Relaxed structures from a DFT study of Rh on Al's site at the 1/2⟨110⟩ edge dislocation in Al (Fm-3m)

They can include metastable forms and reference structures, such as a clean host or a free molecule. Learned potentials proposed many of the starting structures, and made any amorphous part.

The defect in the dipole's cell (Al743Rh), relaxed in PBEsol with the first 502 atoms held:
744
Lattice="44.2214 0 0 0.0733 27.8419 2.4589 0 0 9.8355" pbc="T T T"
Al 5.705 1.381 0.748
Al 17.616 1.38 0.744
Al 8.663 1.494 0.717
Al 11.652 1.538 0.703
Al 14.649 1.497 0.713
Al 35.269 0.74 0.849
Al 29.39 0.795 0.841
Al 38.201 0.826 0.834
Al 26.454 0.918 0.82
Al 41.128 0.952 0.814
Al 23.516 1.069 0.798
Al 44.054 1.094 0.795
Al 2.763 1.239 0.775
Al 20.571 1.227 0.774
Al 29.549 7.71 0.784
Al 26.724 7.805 0.781
Al 23.913 7.932 0.781
Al 43.688 7.966 0.775
Al 2.254 8.104 0.787
Al 21.132 8.079 0.795
Al 18.395 8.247 0.841
Al 4.997 8.258 0.827
Al 32.329 0.727 0.852
Al 7.69 8.405 0.917
Al 15.707 8.394 0.939
Al 10.361 8.413 1.019
Al 13.035 8.398 1.031
Al 7.086 3.719 1.524
Al 16.238 3.718 1.517
Al 10.112 3.793 1.476
Al 13.195 3.79 1.47
Al 33.798 3.027 1.644
Al 27.994 3.139 1.628
Al 30.898 3.052 1.641
Al 36.697 3.073 1.636
Al 39.597 3.172 1.621
Al 25.085 3.265 1.61
Al 42.499 3.298 1.605
Al 1.188 3.435 1.587
Al 22.164 3.411 1.589
Al 4.118 3.578 1.564
Al 19.221 3.568 1.561
Al 25.406 10.202 1.598
Al 22.637 10.352 1.61
Al 3.505 10.539 1.625
Al 19.889 10.521 1.634
Al 22.864 17.443 1.628
Al 20.097 17.596 1.641
Al 6.101 17.719 1.649
Al 17.312 17.719 1.646
Al 8.904 17.8 1.65
Al 11.71 17.828 1.65
Al 14.514 17.8 1.649
Al 6.241 10.697 1.658
Al 17.155 10.689 1.668
Al 8.977 10.79 1.696
Al 11.7 10.8 1.716
Al 14.421 10.78 1.704
Al 11.655 6.036 2.095
Al 8.524 6.027 2.199
Al 14.783 6.018 2.173
Al 5.454 5.922 2.335
Al 17.883 5.912 2.322
Al 32.364 5.342 2.441
Al 29.497 5.393 2.436
Al 35.23 5.352 2.439
Al 38.097 5.42 2.431
Al 26.625 5.492 2.425
Al 40.967 5.527 2.42
Al 23.745 5.62 2.411
Al 43.842 5.652 2.407
Al 2.512 5.784 2.388
Al 20.845 5.761 2.386
Al 24.095 12.63 2.425
Al 21.346 12.799 2.448
Al 24.37 19.717 2.442
Al 1.468 26.739 2.443
Al 22.008 26.727 2.445
Al 4.394 26.88 2.424
Al 19.069 26.879 2.423
Al 7.321 27.003 2.404
Al 16.133 27.007 2.401
Al 4.802 12.976 2.467
Al 18.598 12.964 2.473
Al 7.563 13.094 2.491
Al 10.326 13.146 2.512
Al 13.083 13.143 2.515
Al 15.841 13.085 2.497
Al 21.592 19.866 2.459
Al 4.633 19.992 2.464
Al 18.784 19.995 2.46
Al 7.463 20.091 2.46
Al 10.297 20.148 2.455
Al 13.13 20.15 2.454
Al 15.961 20.096 2.456
Al 27.911 26.417 2.5
Al 24.955 26.569 2.469
Al 42.76 26.595 2.463
Al 22.045 1.147 3.245
Al 1.297 1.166 3.244
Al 4.233 1.311 3.221
Al 19.095 1.305 3.219
Al 7.181 1.444 3.191
Al 16.135 1.446 3.186
Al 10.153 1.526 3.166
Al 13.155 1.528 3.164
Al 28.135 7.753 3.241
Al 25.316 7.866 3.239
Al 0.865 8.034 3.237
Al 22.517 8.003 3.244
Al 33.799 0.723 3.311
Al 30.859 0.752 3.307
Al 36.736 0.776 3.302
Al 27.922 0.852 3.29
Al 39.665 0.886 3.283
Al 24.986 0.992 3.268
Al 42.591 1.023 3.263
Al 3.632 8.179 3.261
Al 19.757 8.16 3.271
Al 6.349 8.34 3.325
Al 17.047 8.333 3.343
Al 22.78 15.08 3.26
Al 20.027 15.244 3.281
Al 6.145 15.385 3.292
Al 17.263 15.379 3.293
Al 8.927 15.467 3.3
Al 11.709 15.494 3.305
Al 14.488 15.464 3.302
Al 26.151 21.96 3.344
Al 23.22 22.108 3.301
Al 3.112 22.243 3.283
Al 20.329 22.245 3.282
Al 5.983 22.359 3.272
Al 8.851 22.444 3.263
Al 14.583 22.448 3.261
Al 17.453 22.364 3.269
Al 11.717 22.477 3.258
Al 9.027 8.428 3.433
Al 11.697 8.394 3.499
Al 14.37 8.41 3.452
Al 11.652 3.796 3.923
Al 2.65 3.506 4.036
Al 20.697 3.488 4.035
Al 17.735 3.647 4
Al 5.596 3.651 4.005
Al 8.59 3.769 3.958
Al 14.726 3.768 3.95
Al 32.348 3.03 4.102
Al 35.247 3.042 4.1
Al 29.447 3.089 4.094
Al 38.147 3.118 4.088
Al 26.541 3.199 4.078
Al 41.047 3.233 4.072
Al 23.627 3.337 4.059
Al 43.952 3.366 4.055
Al 26.798 10.138 4.054
Al 24.019 10.274 4.062
Al 21.261 10.434 4.079
Al 2.13 10.458 4.072
Al 4.874 10.62 4.099
Al 18.521 10.609 4.109
Al 15.787 10.747 4.146
Al 7.609 10.757 4.136
Al 24.239 17.359 4.075
Al 21.483 17.522 4.095
Al 4.702 17.663 4.107
Al 18.706 17.662 4.103
Al 7.502 17.765 4.108
Al 10.307 17.821 4.109
Al 13.113 17.821 4.108
Al 15.914 17.766 4.107
Al 24.828 24.307 4.126
Al 1.567 24.467 4.101
Al 21.895 24.46 4.102
Al 4.472 24.598 4.084
Al 18.979 24.6 4.082
Al 7.372 24.71 4.068
Al 16.072 24.715 4.065
Al 10.271 24.779 4.057
Al 13.17 24.782 4.056
Al 10.341 10.801 4.169
Al 13.059 10.794 4.173
Al 10.096 6.039 4.586
Al 13.213 6.032 4.57
Al 6.968 5.985 4.738
Al 16.353 5.978 4.715
Al 19.376 5.836 4.822
Al 3.973 5.853 4.828
Al 11.724 27.094 4.846
Al 33.797 5.339 4.899
Al 28.062 5.438 4.89
Al 30.931 5.361 4.898
Al 36.663 5.38 4.894
Al 39.532 5.47 4.885
Al 25.187 5.554 4.878
Al 42.403 5.588 4.873
Al 1.063 5.718 4.858
Al 22.299 5.689 4.859
Al 25.473 12.552 4.875
Al 22.72 12.714 4.894
Al 3.424 12.899 4.914
Al 19.973 12.884 4.919
Al 6.181 13.042 4.938
Al 17.221 13.032 4.944
Al 22.986 19.793 4.912
Al 20.191 19.933 4.919
Al 6.047 20.046 4.921
Al 17.374 20.05 4.917
Al 8.88 20.126 4.916
Al 14.546 20.129 4.914
Al 11.713 20.156 4.913
Al 26.432 26.49 4.943
Al 23.481 26.648 4.915
Al 44.226 26.667 4.911
Al 2.931 26.811 4.892
Al 20.538 26.804 4.893
Al 5.857 26.946 4.872
Al 17.601 26.947 4.871
Al 8.787 27.05 4.854
Al 14.664 27.054 4.852
Al 8.945 13.128 4.961
Al 14.462 13.121 4.967
Al 11.705 13.151 4.976
Al 29.393 26.355 4.975
Al 8.663 1.494 5.635
Al 11.652 1.538 5.621
Al 14.649 1.497 5.631
Al 26.454 0.919 5.738
Al 41.128 0.952 5.732
Al 23.516 1.069 5.716
Al 44.054 1.094 5.713
Al 2.763 1.239 5.692
Al 20.571 1.227 5.692
Al 5.705 1.381 5.666
Al 17.616 1.38 5.662
Al 29.549 7.71 5.702
Al 26.724 7.805 5.698
Al 23.913 7.932 5.698
Al 43.688 7.966 5.693
Al 2.254 8.104 5.704
Al 21.132 8.079 5.712
Al 4.997 8.258 5.745
Al 24.154 14.994 5.707
Al 21.405 15.164 5.73
Al 4.758 15.325 5.746
Al 18.647 15.317 5.747
Al 21.772 22.178 5.749
Al 4.548 22.304 5.736
Al 18.89 22.308 5.734
Al 7.418 22.407 5.726
Al 16.018 22.412 5.723
Al 10.284 22.468 5.719
Al 13.15 22.47 5.718
Al 32.329 0.727 5.77
Al 35.269 0.74 5.767
Al 29.39 0.795 5.759
Al 38.201 0.826 5.752
Al 18.395 8.247 5.759
Al 7.69 8.405 5.835
Al 7.536 15.433 5.756
Al 15.876 15.428 5.757
Al 10.318 15.488 5.762
Al 13.099 15.486 5.763
Al 24.678 22.036 5.776
Al 10.361 8.413 5.937
Al 13.035 8.397 5.948
Al 15.707 8.394 5.856
Al 7.086 3.719 6.442
Al 16.238 3.718 6.435
Al 10.112 3.792 6.393
Al 13.195 3.789 6.388
Al 27.994 3.139 6.546
Al 39.597 3.172 6.539
Al 25.085 3.265 6.528
Al 42.499 3.298 6.522
Al 1.188 3.435 6.505
Al 22.164 3.411 6.507
Al 4.118 3.578 6.481
Al 19.221 3.568 6.479
Al 25.406 10.202 6.516
Al 22.637 10.352 6.528
Al 3.505 10.539 6.543
Al 22.864 17.443 6.545
Al 20.435 24.532 6.55
Al 5.922 24.658 6.534
Al 17.525 24.662 6.532
Al 8.822 24.752 6.52
Al 11.72 24.79 6.514
Al 14.621 24.756 6.518
Al 33.798 3.027 6.561
Al 30.898 3.052 6.558
Al 36.697 3.073 6.554
Al 19.889 10.521 6.552
Al 6.241 10.697 6.576
Al 17.155 10.689 6.586
Al 8.977 10.79 6.614
Al 11.7 10.8 6.634
Al 14.421 10.78 6.622
Al 20.097 17.596 6.559
Al 6.101 17.719 6.567
Al 17.312 17.719 6.564
Al 8.904 17.8 6.567
Al 11.71 17.828 6.567
Al 14.514 17.8 6.566
Al 26.307 24.227 6.601
Al 23.359 24.385 6.572
Al 3.02 24.534 6.551
Al 11.655 6.036 7.013
Al 8.525 6.027 7.116
Al 14.782 6.018 7.09
Al 17.883 5.912 7.24
Al 38.097 5.42 7.349
Al 26.625 5.492 7.343
Al 40.967 5.527 7.338
Al 23.745 5.62 7.328
Al 43.842 5.652 7.325
Al 2.512 5.784 7.306
Al 20.845 5.761 7.304
Al 5.454 5.922 7.253
Al 24.095 12.63 7.343
Al 4.394 26.88 7.342
Al 19.069 26.879 7.341
Al 7.321 27.003 7.321
Al 16.133 27.007 7.319
Al 10.255 27.081 7.307
Al 13.195 27.084 7.307
Al 32.364 5.342 7.358
Al 29.497 5.393 7.354
Al 35.23 5.352 7.356
Al 21.346 12.799 7.365
Al 4.802 12.976 7.385
Al 18.598 12.964 7.391
Al 7.563 13.094 7.408
Al 10.326 13.146 7.43
Al 13.083 13.143 7.433
Al 15.841 13.085 7.415
Al 24.37 19.717 7.36
Al 21.592 19.866 7.376
Al 4.633 19.992 7.382
Al 18.784 19.995 7.377
Al 7.463 20.091 7.377
Al 10.297 20.148 7.373
Al 13.13 20.15 7.372
Al 15.961 20.096 7.374
Al 27.911 26.417 7.418
Al 24.955 26.569 7.387
Al 42.76 26.595 7.38
Al 1.468 26.739 7.361
Al 22.008 26.727 7.363
Al 4.233 1.311 8.139
Al 19.095 1.305 8.136
Al 7.181 1.444 8.108
Al 16.135 1.446 8.104
Al 10.153 1.526 8.083
Al 13.154 1.528 8.081
Al 33.799 0.723 8.229
Al 30.859 0.752 8.224
Al 36.736 0.776 8.219
Al 27.922 0.852 8.207
Al 39.665 0.886 8.2
Al 24.986 0.992 8.185
Al 42.591 1.023 8.18
Al 22.045 1.147 8.163
Al 1.297 1.166 8.161
Al 28.135 7.753 8.158
Al 25.316 7.866 8.156
Al 0.865 8.034 8.155
Al 22.518 8.003 8.161
Al 3.632 8.179 8.178
Al 19.757 8.159 8.188
Al 6.349 8.34 8.242
Al 22.78 15.08 8.178
Al 20.027 15.244 8.198
Al 6.145 15.385 8.21
Al 17.263 15.379 8.211
Al 8.927 15.467 8.218
Al 11.709 15.494 8.223
Al 14.488 15.464 8.22
Al 23.22 22.108 8.219
Al 3.112 22.243 8.201
Al 20.329 22.245 8.2
Al 5.983 22.359 8.19
Al 8.851 22.444 8.18
Al 14.583 22.448 8.178
Al 17.453 22.364 8.187
Al 11.717 22.477 8.176
Al 17.047 8.334 8.26
Al 26.151 21.96 8.262
Al 9.026 8.428 8.35
Al 11.697 8.394 8.416
Al 14.37 8.41 8.369
Al 11.652 3.796 8.841
Al 17.735 3.647 8.917
Al 5.597 3.651 8.922
Al 8.59 3.769 8.875
Al 14.726 3.768 8.867
Al 32.348 3.03 9.02
Al 35.247 3.042 9.017
Al 29.447 3.089 9.011
Al 38.147 3.118 9.005
Al 26.541 3.199 8.996
Al 41.047 3.233 8.989
Al 23.627 3.337 8.976
Al 43.952 3.366 8.972
Al 2.649 3.506 8.953
Al 20.697 3.488 8.953
Al 26.798 10.138 8.971
Al 24.019 10.274 8.979
Al 21.261 10.434 8.996
Al 2.13 10.458 8.99
Al 4.874 10.62 9.017
Al 18.522 10.609 9.026
Al 24.239 17.359 8.993
Al 21.483 17.522 9.012
Al 4.702 17.663 9.024
Al 18.706 17.662 9.021
Al 7.502 17.765 9.025
Al 10.307 17.821 9.026
Al 13.113 17.821 9.025
Al 15.914 17.766 9.024
Al 24.828 24.307 9.044
Al 1.567 24.467 9.018
Al 21.895 24.46 9.019
Al 4.472 24.598 9.001
Al 18.979 24.6 8.999
Al 7.372 24.71 8.985
Al 16.072 24.715 8.983
Al 10.271 24.779 8.975
Al 13.17 24.782 8.974
Al 15.787 10.747 9.063
Al 7.609 10.757 9.053
Al 10.341 10.801 9.086
Al 13.059 10.794 9.09
Al 10.095 6.039 9.503
Al 13.213 6.032 9.488
Al 16.352 5.978 9.631
Al 19.376 5.836 9.739
Al 3.973 5.853 9.745
Al 6.968 5.985 9.654
Al 33.797 5.339 9.816
Al 28.062 5.438 9.807
Al 30.931 5.361 9.815
Al 36.663 5.38 9.811
Al 39.532 5.47 9.802
Al 25.187 5.554 9.795
Al 42.403 5.588 9.79
Al 1.063 5.718 9.775
Al 22.299 5.689 9.777
Al 25.473 12.552 9.792
Al 22.72 12.714 9.812
Al 3.424 12.899 9.832
Al 19.973 12.884 9.837
Al 22.986 19.793 9.829
Al 20.191 19.933 9.836
Al 6.047 20.046 9.838
Al 17.374 20.05 9.834
Al 8.88 20.126 9.833
Al 14.546 20.129 9.831
Al 11.713 20.156 9.83
Al 23.481 26.648 9.833
Al 44.226 26.667 9.828
Al 2.931 26.811 9.81
Al 20.538 26.804 9.81
Al 5.857 26.946 9.79
Al 17.601 26.948 9.788
Al 8.787 27.05 9.771
Al 11.724 27.094 9.764
Al 14.664 27.054 9.77
Al 6.181 13.042 9.855
Al 17.221 13.032 9.861
Al 8.945 13.128 9.878
Al 14.462 13.122 9.884
Al 11.705 13.151 9.893
Al 29.393 26.355 9.893
Al 26.432 26.49 9.86
Al 24.154 14.994 10.624
Al 21.405 15.164 10.648
Al 7.418 22.407 10.643
Al 16.018 22.412 10.64
Al 10.284 22.468 10.636
Al 13.15 22.47 10.635
Al 4.758 15.325 10.664
Al 18.647 15.317 10.664
Al 7.536 15.433 10.673
Al 15.876 15.428 10.674
Al 10.318 15.488 10.68
Al 13.099 15.486 10.681
Al 24.677 22.036 10.693
Al 21.772 22.178 10.667
Al 4.548 22.304 10.654
Al 18.89 22.308 10.651
Al 17.525 24.662 11.449
Al 8.822 24.751 11.437
Al 11.72 24.79 11.431
Al 14.621 24.756 11.435
Al 26.307 24.227 11.519
Al 23.359 24.385 11.489
Al 3.02 24.534 11.468
Al 20.435 24.532 11.468
Al 5.922 24.658 11.452
Al 10.255 27.081 12.225
Al 13.195 27.084 12.224
Al 32.382 7.665 0.786
Al 35.217 7.672 0.786
Al 38.045 7.736 0.782
Al 40.873 7.842 0.776
Al 31.093 17.024 1.537
Al 33.849 16.993 1.534
Al 30.994 10.008 1.591
Al 33.803 9.992 1.595
Al 36.603 10.044 1.594
Al 28.194 10.083 1.593
Al 39.4 10.117 1.596
Al 42.196 10.235 1.595
Al 0.75 10.382 1.605
Rh 36.51 16.963 1.583
Al 28.353 17.11 1.569
Al 39.188 17.128 1.588
Al 25.613 17.273 1.603
Al 41.972 17.301 1.623
Al 0.517 17.455 1.639
Al 3.302 17.599 1.646
Al 35.146 19.315 2.224
Al 32.482 19.398 2.192
Al 29.798 19.41 2.288
Al 37.77 19.35 2.326
Al 32.404 12.322 2.397
Al 29.627 12.377 2.4
Al 35.191 12.364 2.4
Al 37.965 12.431 2.409
Al 26.855 12.483 2.41
Al 40.747 12.507 2.419
Al 43.51 12.661 2.429
Al 2.045 12.821 2.446
Al 27.107 19.547 2.391
Al 40.465 19.569 2.415
Al 43.236 19.729 2.46
Al 1.812 19.866 2.466
Al 30.884 26.306 2.529
Al 33.886 26.271 2.532
Al 36.864 26.333 2.516
Al 39.816 26.446 2.486
Al 30.965 7.68 3.245
Al 33.797 7.659 3.246
Al 36.631 7.697 3.241
Al 39.464 7.782 3.237
Al 42.284 7.902 3.234
Al 33.775 14.64 3.203
Al 31.034 14.681 3.197
Al 36.556 14.746 3.18
Al 28.281 14.771 3.212
Al 39.34 14.775 3.244
Al 25.528 14.912 3.235
Al 42.078 14.938 3.256
Al 0.607 15.103 3.269
Al 3.37 15.256 3.282
Al 41.552 21.972 3.321
Al 0.236 22.113 3.296
Al 38.58 21.823 3.378
Al 35.474 21.746 3.524
Al 29.191 21.822 3.457
Al 32.35 21.766 3.581
Al 35.178 17.013 3.943
Al 35.202 10.001 4.05
Al 32.461 16.997 3.982
Al 29.722 17.058 4.012
Al 37.859 17.068 3.984
Al 26.983 17.187 4.045
Al 29.593 10.04 4.052
Al 32.397 9.993 4.051
Al 38.004 10.065 4.05
Al 40.802 10.172 4.055
Al 43.586 10.307 4.06
Al 40.591 17.208 4.057
Al 43.356 17.38 4.093
Al 1.908 17.53 4.102
Al 39.925 24.172 4.14
Al 42.871 24.323 4.118
Al 30.814 24.032 4.209
Al 33.906 24.003 4.226
Al 36.944 24.047 4.187
Al 27.794 24.15 4.161
Al 31.14 19.39 4.686
Al 33.809 19.392 4.652
Al 36.463 19.39 4.776
Al 28.455 19.464 4.803
Al 39.124 19.481 4.84
Al 31.014 12.342 4.859
Al 33.797 12.32 4.863
Al 28.239 12.424 4.863
Al 36.578 12.361 4.863
Al 39.358 12.447 4.877
Al 42.13 12.581 4.885
Al 0.669 12.739 4.896
Al 25.745 19.633 4.881
Al 41.85 19.647 4.898
Al 0.413 19.8 4.924
Al 3.221 19.931 4.924
Al 41.29 26.52 4.932
Al 32.384 26.276 4.991
Al 35.379 26.29 4.987
Al 38.343 26.382 4.958
Al 35.177 14.687 5.629
Al 32.381 7.664 5.705
Al 35.216 7.674 5.703
Al 38.047 7.737 5.698
Al 40.875 7.84 5.694
Al 29.66 14.72 5.664
Al 32.416 14.664 5.656
Al 26.902 14.834 5.681
Al 37.937 14.75 5.653
Al 40.699 14.862 5.709
Al 43.451 15.02 5.722
Al 1.99 15.179 5.733
Al 1.675 22.179 5.748
Al 27.65 21.885 5.846
Al 40.082 21.904 5.797
Al 43.012 22.042 5.764
Al 37.047 21.792 5.92
Al 30.775 21.782 5.99
Al 33.898 21.76 6.042
Al 33.801 17.005 6.447
Al 30.995 10.011 6.511
Al 33.8 9.988 6.513
Al 36.603 10.029 6.512
Al 28.196 10.085 6.512
Al 39.403 10.111 6.514
Al 42.195 10.239 6.516
Al 0.749 10.383 6.524
Al 31.083 17.03 6.457
Al 36.52 17.032 6.469
Al 28.346 17.111 6.488
Al 39.246 17.139 6.518
Al 25.612 17.273 6.521
Al 41.986 17.3 6.541
Al 0.526 17.455 6.557
Al 3.304 17.599 6.564
Al 29.295 24.079 6.642
Al 38.446 24.113 6.621
Al 41.405 24.254 6.584
Al 0.111 24.396 6.566
Al 32.351 24.015 6.684
Al 35.432 24.011 6.674
Al 32.459 19.42 7.119
Al 29.79 19.413 7.207
Al 35.124 19.364 7.174
Al 32.407 12.33 7.317
Al 35.187 12.335 7.322
Al 29.627 12.382 7.319
Al 37.969 12.398 7.33
Al 26.855 12.483 7.327
Al 40.743 12.519 7.337
Al 43.509 12.666 7.348
Al 37.793 19.411 7.288
Al 27.102 19.546 7.309
Al 40.492 19.583 7.34
Al 2.046 12.82 7.363
Al 43.244 19.729 7.375
Al 1.816 19.866 7.385
Al 30.882 26.306 7.443
Al 36.863 26.327 7.434
Al 39.82 26.451 7.403
Al 33.884 26.272 7.45
Al 31.056 14.695 8.12
Al 33.815 14.671 8.123
Al 36.557 14.69 8.094
Al 28.284 14.769 8.129
Al 30.965 7.681 8.162
Al 33.798 7.664 8.165
Al 36.631 7.7 8.16
Al 39.462 7.786 8.156
Al 42.283 7.902 8.152
Al 39.299 14.802 8.165
Al 25.529 14.91 8.154
Al 42.058 14.95 8.179
Al 0.605 15.1 8.186
Al 3.37 15.255 8.201
Al 41.559 21.984 8.233
Al 0.236 22.114 8.215
Al 38.589 21.849 8.301
Al 29.189 21.826 8.372
Al 32.335 21.78 8.509
Al 35.475 21.757 8.462
Al 32.467 17.028 8.918
Al 29.723 17.056 8.928
Al 29.594 10.043 8.97
Al 32.397 9.996 8.971
Al 35.205 10.005 8.972
Al 38 10.069 8.973
Al 40.799 10.176 8.974
Al 43.585 10.31 8.977
Al 35.181 17.003 8.97
Al 37.856 17.068 9.01
Al 26.983 17.185 8.964
Al 40.588 17.231 8.997
Al 43.354 17.377 9.008
Al 1.908 17.528 9.021
Al 42.874 24.328 9.034
Al 30.81 24.039 9.125
Al 33.898 24.009 9.147
Al 36.948 24.047 9.109
Al 27.794 24.151 9.079
Al 39.933 24.184 9.063
Al 31.125 19.407 9.611
Al 33.792 19.435 9.569
Al 36.46 19.315 9.701
Al 28.451 19.462 9.722
Al 31.017 12.348 9.774
Al 33.798 12.323 9.777
Al 28.239 12.424 9.781
Al 36.578 12.394 9.791
Al 39.354 12.454 9.794
Al 42.126 12.589 9.8
Al 0.669 12.741 9.814
Al 39.14 19.527 9.765
Al 25.745 19.633 9.799
Al 41.859 19.66 9.821
Al 0.413 19.796 9.842
Al 3.221 19.93 9.843
Al 32.378 26.278 9.91
Al 35.379 26.294 9.906
Al 38.346 26.386 9.878
Al 41.293 26.522 9.851
Al 29.666 14.72 10.576
Al 32.441 14.674 10.574
Al 35.198 14.717 10.592
Al 26.905 14.834 10.601
Al 37.914 14.786 10.615
Al 40.675 14.87 10.627
Al 43.445 15.021 10.636
Al 1.986 15.179 10.653
Al 40.091 21.919 10.724
Al 43.01 22.047 10.681
Al 1.675 22.178 10.666
Al 37.045 21.742 10.835
Al 27.651 21.885 10.764
Al 30.763 21.791 10.913
Al 33.905 21.768 10.973
Al 38.435 24.101 11.54
Al 41.409 24.256 11.509
Al 0.112 24.397 11.486
Al 32.352 24.014 11.603
Al 35.445 24.007 11.586
Al 29.296 24.081 11.562
